Relaxed structures: Fm-3m TiN(100) on I41/amd Mg2NF(001)

10 cells of TiN(100) on 5 of Mg2NF(001), with [021] along [120]; the film is strained by −1.8% and −1.8% in the plane and +0.8% along its normal. The learned potential PET-MAD placed the film on the substrate, for up to three pairs of terminations. DFT then relaxed up to 6 Å on each side of the interface, with the rest of the substrate held and the rest of the film rigid, and the same atoms of each slab alone.

The interface (40 F, 80 Mg, 100 N and 60 Ti atoms), relaxed in r2SCAN+rVV10:
280
Lattice="4.1561 8.3123 0 -8.3123 4.1561 0 0 0 44.8" pbc="T T F"
Mg -2.082 2.078 6.747
Mg -6.238 6.234 6.747
Mg -2.082 6.234 6.747
Mg 2.074 6.234 6.747
Mg -2.082 10.39 6.747
F -0.002 2.078 6.809
F -4.158 6.234 6.809
F -0.002 6.234 6.809
F -4.158 10.39 6.809
F -0.002 10.39 6.809
N -6.238 4.156 7.077
N -2.082 4.156 7.077
N 2.074 4.156 7.077
N -2.082 8.312 7.077
N 2.074 8.312 7.077
Mg -4.159 4.154 7.335
Mg -0.003 4.154 7.335
Mg -4.159 8.31 7.335
Mg -0.003 8.31 7.335
Mg 4.153 8.31 7.335
Mg -6.236 4.155 9.174
Mg -2.08 4.155 9.174
Mg 2.076 4.155 9.174
Mg -2.08 8.312 9.174
Mg 2.076 8.312 9.174
F -2.08 2.076 9.607
N -4.158 4.156 9.55
N -0.002 4.156 9.55
F -6.236 6.233 9.607
F -2.079 6.233 9.607
F 2.077 6.233 9.607
N -4.158 8.312 9.55
N -0.001 8.312 9.55
N 4.155 8.312 9.55
F -2.08 10.389 9.607
Mg -0.002 2.077 9.939
Mg -4.158 6.234 9.939
Mg -0.002 6.233 9.939
Mg -4.158 10.39 9.939
Mg -0.002 10.39 9.939
Mg 0 0 11.681
Mg -4.156 4.156 11.681
Mg 0 4.156 11.681
Mg -4.156 8.312 11.681
Mg 0 8.312 11.681
N -4.156 2.078 12.05
N 0 2.078 12.05
F -6.234 4.156 12.05
F -2.078 4.156 12.05
F 2.078 4.156 12.05
N -4.156 6.234 12.05
N 0 6.234 12.05
F -2.078 8.312 12.05
F 2.078 8.312 12.05
N -4.156 10.39 12.05
Mg -2.078 2.078 12.419
Mg -6.234 6.234 12.419
Mg -2.078 6.234 12.419
Mg 2.078 6.234 12.419
Mg -2.078 10.39 12.419
Mg -4.156 2.078 14.178
Mg 0 2.078 14.178
Mg -4.156 6.234 14.178
Mg 0 6.234 14.178
Mg -4.156 10.39 14.178
F 0 0 14.547
N -2.078 2.078 14.547
F -4.156 4.156 14.547
F 0 4.156 14.547
N -6.234 6.234 14.547
N -2.078 6.234 14.547
N 2.078 6.234 14.547
F -4.156 8.312 14.547
F 0 8.312 14.547
N -2.078 10.39 14.547
Mg -6.234 4.156 14.916
Mg -2.078 4.156 14.916
Mg 2.078 4.156 14.916
Mg -2.078 8.312 14.916
Mg 2.078 8.312 14.916
Mg -2.078 2.078 16.675
Mg -6.234 6.234 16.675
Mg -2.078 6.234 16.675
Mg 2.078 6.234 16.675
Mg -2.078 10.39 16.675
F -4.156 2.078 17.043
F 0 2.078 17.043
N -6.234 4.156 17.043
N -2.078 4.156 17.043
N 2.078 4.156 17.043
F -4.156 6.234 17.043
F 0 6.234 17.043
N -2.078 8.312 17.043
N 2.078 8.312 17.043
F -4.156 10.39 17.043
Mg 0 0 17.412
Mg -4.156 4.156 17.412
Mg 0 4.156 17.412
Mg -4.156 8.312 17.412
Mg 0 8.312 17.412
Mg -6.234 4.156 19.171
Mg -2.078 4.156 19.171
Mg 2.078 4.156 19.171
Mg -2.078 8.312 19.171
Mg 2.078 8.312 19.171
N 0 0 19.54
F -2.078 2.078 19.54
N -4.156 4.156 19.54
N 0 4.156 19.54
F -6.234 6.234 19.54
F -2.078 6.234 19.54
F 2.078 6.234 19.54
N -4.156 8.312 19.54
N 0 8.312 19.54
F -2.078 10.39 19.54
Mg -4.156 2.078 19.909
Mg 0 2.078 19.909
Mg -4.156 6.234 19.909
Mg 0 6.234 19.909
Mg -4.156 10.39 19.909
Mg 0 4.156 21.639
Mg 0.002 0.011 21.708
Mg -4.156 4.161 21.711
Mg -4.158 8.307 21.708
Mg -0.001 8.301 21.711
F 2.078 8.311 21.901
N 0.013 2.097 22.03
F -2.087 4.126 22.018
F 2.087 4.185 21.994
N -4.156 6.235 22.012
N -0.014 6.215 22.028
N -4.114 10.395 22.046
N -0.041 10.385 22.045
F -6.236 4.137 22.337
F -2.077 8.332 22.343
Mg -2.082 2.048 22.381
Mg -2.098 6.184 22.402
Mg -6.214 6.286 22.403
Mg 2.081 6.259 22.379
Mg -2.077 10.392 22.373
Mg -4.123 2.075 24.209
Mg 0.007 2.089 24.189
Mg -0.007 6.225 24.188
Mg -4.189 10.389 24.206
F -4.188 4.129 24.331
F -8.274 4.152 24.324
Mg -4.157 6.235 24.255
F -4.124 8.339 24.336
F -0.037 8.314 24.309
N -2.079 2.033 24.475
N -2.089 6.183 24.497
N -6.223 6.288 24.497
N 2.078 6.277 24.472
Mg -6.271 4.221 24.695
Mg -2.044 8.247 24.68
Mg -2.052 4.091 24.849
F -0.001 4.155 24.822
N -2.074 10.388 24.824
Mg 2.049 4.225 24.876
Mg 2.084 8.31 25.006
Ti -2.062 10.381 26.86
N -7.44 3.74 27.25
N 2.1 8.301 27.213
N -0.827 8.707 27.249
N -4.56 3.313 27.308
N -3.707 9.133 27.308
N -1.639 2.938 27.378
N 1.685 5.347 27.369
N -1.214 5.791 27.444
N -4.134 6.222 27.387
N -7.053 6.653 27.448
Ti -3.298 1.686 27.49
Ti -2.473 7.435 27.547
Ti -4.971 10.762 27.494
Ti -0.384 1.264 27.555
Ti 0.02 4.143 27.589
Ti -2.895 4.597 27.622
Ti -5.791 5.009 27.554
Ti 0.431 7.023 27.551
Ti -5.371 7.847 27.621
N -0.391 1.222 29.532
N -3.309 1.653 29.503
N -5.799 4.966 29.539
N 0.436 7.067 29.53
N -2.467 7.479 29.536
Ti 2.1 8.301 29.529
Ti -0.83 8.756 29.528
N -2.056 10.379 29.507
N -4.959 10.792 29.504
Ti -3.281 12.002 29.531
Ti -1.651 2.897 29.576
Ti -4.596 3.277 29.554
N 0.022 4.144 29.571
N -2.897 4.553 29.569
Ti 1.696 5.391 29.575
Ti -1.211 5.817 29.599
Ti -4.133 6.223 29.607
Ti -7.056 6.629 29.601
N -5.37 7.893 29.569
Ti -3.671 9.167 29.552
Ti -0.395 1.23 31.614
Ti -2.892 4.56 31.637
Ti -5.795 4.97 31.627
Ti 0.44 7.059 31.613
Ti -2.471 7.476 31.626
Ti -5.375 7.886 31.637
Ti 0.85 9.96 31.606
Ti -4.96 10.797 31.606
N -1.641 2.896 31.7
N -4.551 3.309 31.681
Ti 0.023 4.144 31.654
N 1.687 5.394 31.698
N -1.224 5.81 31.709
N -4.133 6.223 31.707
N -7.043 6.636 31.71
N 2.101 8.301 31.671
N -0.809 8.719 31.673
N -3.715 9.136 31.681
Ti -2.055 10.379 31.676
N -3.301 12.038 31.674
N -0.392 1.235 33.773
N -3.301 1.65 33.773
Ti -1.639 2.899 33.806
Ti -4.549 3.314 33.806
Ti -7.458 3.73 33.806
N 0.024 4.144 33.773
N -2.885 4.559 33.773
N -5.795 4.975 33.773
Ti 1.686 5.392 33.806
Ti -1.224 5.808 33.806
Ti -4.133 6.224 33.806
Ti -7.042 6.639 33.806
N 0.44 7.053 33.773
N -2.47 7.469 33.773
N -5.379 7.884 33.773
Ti 2.101 8.302 33.806
Ti -0.808 8.717 33.806
Ti -3.717 9.133 33.806
N -2.054 10.378 33.773
N -4.963 10.794 33.773
Ti -0.395 1.234 35.893
N -1.64 2.896 35.916
N -4.549 3.312 35.916
Ti 0.021 4.143 35.893
Ti -2.889 4.559 35.893
Ti -5.798 4.975 35.893
N 1.685 5.39 35.916
N -1.224 5.806 35.916
N -4.133 6.221 35.916
N -7.043 6.637 35.916
Ti 0.436 7.053 35.893
Ti -2.473 7.468 35.893
Ti -5.382 7.884 35.893
N 2.101 8.299 35.916
N -0.808 8.715 35.916
N -3.718 9.13 35.916
Ti 0.852 9.962 35.893
Ti -2.057 10.378 35.893
Ti -4.967 10.793 35.893
N -3.302 12.04 35.916
Ti -1.64 2.896 37.915
Ti -4.549 3.312 37.915
Ti 1.685 5.39 37.915
Ti -1.224 5.806 37.915
Ti -4.133 6.221 37.915
Ti -7.043 6.637 37.915
Ti 2.101 8.299 37.915
Ti -0.809 8.715 37.915
Ti -3.718 9.13 37.915
Ti -3.302 12.04 37.915
N -0.392 1.235 38.119
N -3.302 1.651 38.119
N 0.023 4.144 38.119
N -2.886 4.56 38.119
N -5.795 4.976 38.119
N 0.439 7.054 38.119
N -2.47 7.469 38.119
N -5.38 7.885 38.119
N -2.055 10.379 38.119
N -4.964 10.794 38.119

The strained slab of Fm-3m TiN(100) alone (60 N and 60 Ti atoms), relaxed in r2SCAN+rVV10:
120
Lattice="4.1561 8.3123 0 -8.3123 4.1561 0 0 0 24" pbc="T T F"
N -1.626 2.899 6.631
N -4.536 3.315 6.631
N -7.445 3.731 6.631
N 1.698 5.393 6.631
N -1.211 5.809 6.631
N -4.12 6.224 6.631
N -7.03 6.64 6.631
N 2.114 8.302 6.631
N -0.795 8.718 6.631
N -3.705 9.134 6.631
Ti -0.38 1.237 6.822
Ti -3.289 1.653 6.822
Ti 0.036 4.146 6.822
Ti -2.873 4.562 6.822
Ti -5.783 4.978 6.822
Ti 0.452 7.056 6.822
Ti -2.458 7.471 6.822
Ti -5.367 7.887 6.822
Ti -2.042 10.381 6.822
Ti -4.951 10.796 6.822
N -0.379 1.237 8.809
N -3.289 1.653 8.809
N 0.036 4.146 8.809
N -2.873 4.562 8.809
N -5.782 4.978 8.809
N 0.452 7.056 8.809
N -2.458 7.471 8.809
N -5.367 7.887 8.809
N -2.042 10.381 8.809
N -4.951 10.796 8.809
Ti -1.626 2.9 8.858
Ti -4.535 3.315 8.858
Ti -7.445 3.731 8.858
Ti 1.699 5.393 8.858
Ti -1.211 5.809 8.858
Ti -4.12 6.224 8.858
Ti -7.029 6.64 8.858
Ti 2.114 8.303 8.858
Ti -0.795 8.718 8.858
Ti -3.705 9.134 8.858
Ti -0.379 1.238 10.904
Ti -3.288 1.653 10.904
Ti 0.037 4.146 10.903
Ti -2.873 4.562 10.904
Ti -5.782 4.978 10.903
Ti 0.452 7.056 10.904
Ti -2.457 7.471 10.903
Ti -5.366 7.887 10.904
Ti -2.041 10.381 10.904
Ti -4.95 10.796 10.904
N -1.626 2.9 10.976
N -4.535 3.315 10.976
N -7.444 3.731 10.976
N 1.699 5.393 10.976
N -1.21 5.809 10.976
N -4.119 6.225 10.976
N -7.029 6.64 10.976
N 2.115 8.303 10.976
N -0.794 8.718 10.976
N -3.704 9.134 10.976
N -0.379 1.237 13.05
N -3.288 1.652 13.05
Ti -1.626 2.901 13.083
Ti -4.536 3.316 13.083
Ti -7.445 3.732 13.083
N 0.037 4.146 13.05
N -2.872 4.561 13.05
N -5.781 4.977 13.05
Ti 1.699 5.394 13.083
Ti -1.211 5.81 13.083
Ti -4.12 6.226 13.083
Ti -7.029 6.641 13.083
N 0.453 7.055 13.05
N -2.457 7.471 13.05
N -5.366 7.886 13.05
Ti 2.114 8.304 13.083
Ti -0.795 8.719 13.083
Ti -3.704 9.135 13.083
N -2.041 10.38 13.05
N -4.95 10.796 13.05
Ti -0.382 1.236 15.171
Ti -3.291 1.652 15.171
N -1.627 2.898 15.194
N -4.536 3.314 15.194
N -7.445 3.729 15.194
Ti 0.034 4.145 15.171
Ti -2.876 4.561 15.171
Ti -5.785 4.977 15.171
N 1.698 5.392 15.194
N -1.211 5.808 15.194
N -4.12 6.223 15.194
N -7.03 6.639 15.194
Ti 0.449 7.055 15.171
Ti -2.46 7.47 15.171
Ti -5.369 7.886 15.171
N 2.114 8.301 15.194
N -0.795 8.717 15.194
N -3.705 9.133 15.194
Ti -2.044 10.38 15.171
Ti -4.954 10.795 15.171
Ti -1.627 2.898 17.192
Ti -4.536 3.314 17.192
Ti -7.445 3.729 17.192
Ti 1.698 5.392 17.192
Ti -1.211 5.808 17.192
Ti -4.12 6.223 17.192
Ti -7.03 6.639 17.192
Ti 2.114 8.301 17.192
Ti -0.796 8.717 17.192
Ti -3.705 9.133 17.192
N -0.379 1.237 17.396
N -3.289 1.653 17.396
N 0.036 4.146 17.396
N -2.873 4.562 17.396
N -5.782 4.978 17.396
N 0.452 7.056 17.396
N -2.457 7.471 17.396
N -5.367 7.887 17.396
N -2.042 10.381 17.396
N -4.951 10.796 17.396
